Relaxed surfaces of Co2MnSn (Fm-3m)

Miller indices refer to the conventional cell with roughly a = 6.0 Å. A slab's termination, or an adsorbate's site, needn't be the most stable one. Unless it was free, the lattice is the bulk crystal's, which may come from another functional.

A (110) slab with Cl added as an adsorbate (1 Cl, 20 Co, 10 Mn and 10 Sn atoms, net moment 59.3 μB), relaxed in r2SCAN with the first 24 atoms held:
41
Lattice="4.2078 5.9507 0 -4.2078 5.9507 0 0 0 22.6956" pbc="T T F"
Sn 0 2.975 5.771
Co -2.104 4.494 5.848
Co 2.104 4.494 5.848
Co -2.104 7.408 5.848
Co 2.104 7.408 5.848
Sn 0 8.926 5.771
Mn 0 0 5.996
Mn 0 5.951 5.996
Co 0 1.516 7.969
Mn -2.104 2.975 7.969
Mn 2.104 2.975 7.969
Co 0 4.434 7.969
Sn -2.104 5.951 8.012
Sn 2.104 5.951 8.012
Co 0 7.467 7.969
Co 0 10.385 7.969
Mn 0 0 10.098
Sn 0 2.975 10.098
Co -2.104 4.455 10.098
Co 2.104 4.455 10.098
Mn 0 5.951 10.098
Co -2.104 7.447 10.098
Co 2.104 7.447 10.098
Sn 0 8.926 10.098
Co 0.001 1.508 12.224
Mn 2.102 2.975 12.224
Co -0.005 4.441 12.225
Sn -2.105 5.951 12.169
Sn 2.102 5.951 12.179
Co -0.005 7.46 12.225
Mn 2.102 8.927 12.224
Co 0.001 10.394 12.224
Mn 0.017 5.951 14.232
Mn 4.186 5.951 14.232
Co -2.112 4.465 14.301
Co 2.099 4.47 14.317
Co -2.112 7.437 14.301
Co 2.099 7.431 14.317
Sn -0.008 2.976 14.399
Sn -0.008 8.925 14.399
Cl -2.114 5.951 16.022

A (110) slab (20 Co, 10 Mn and 10 Sn atoms, net moment 60.4 μB), relaxed in r2SCAN with the first 24 atoms held:
40
Lattice="4.2078 5.9507 0 -4.2078 5.9507 0 0 0 22.6956" pbc="T T F"
Sn 0 2.975 5.771
Co -2.104 4.494 5.848
Co 2.104 4.494 5.848
Co -2.104 7.408 5.848
Co 2.104 7.408 5.848
Sn 0 8.926 5.771
Mn 0 0 5.996
Mn 0 5.951 5.996
Co 0 1.516 7.969
Mn -2.104 2.975 7.969
Mn 2.104 2.975 7.969
Co 0 4.434 7.969
Sn -2.104 5.951 8.012
Sn 2.104 5.951 8.012
Co 0 7.467 7.969
Co 0 10.385 7.969
Mn 0 0 10.098
Sn 0 2.975 10.098
Co -2.104 4.455 10.098
Co 2.104 4.455 10.098
Mn 0 5.951 10.098
Co -2.104 7.447 10.098
Co 2.104 7.447 10.098
Sn 0 8.926 10.098
Co 0 1.518 12.226
Mn -2.104 2.975 12.224
Mn 2.104 2.976 12.224
Co 0 4.433 12.226
Sn -2.104 5.951 12.184
Sn 2.104 5.951 12.183
Co 0 7.468 12.226
Co 0 10.384 12.226
Mn 0 0 14.2
Mn 0 5.951 14.2
Co -2.104 4.491 14.339
Co 2.104 4.491 14.339
Co -2.104 7.411 14.338
Co 2.104 7.41 14.34
Sn 0 2.975 14.423
Sn 0 8.926 14.423
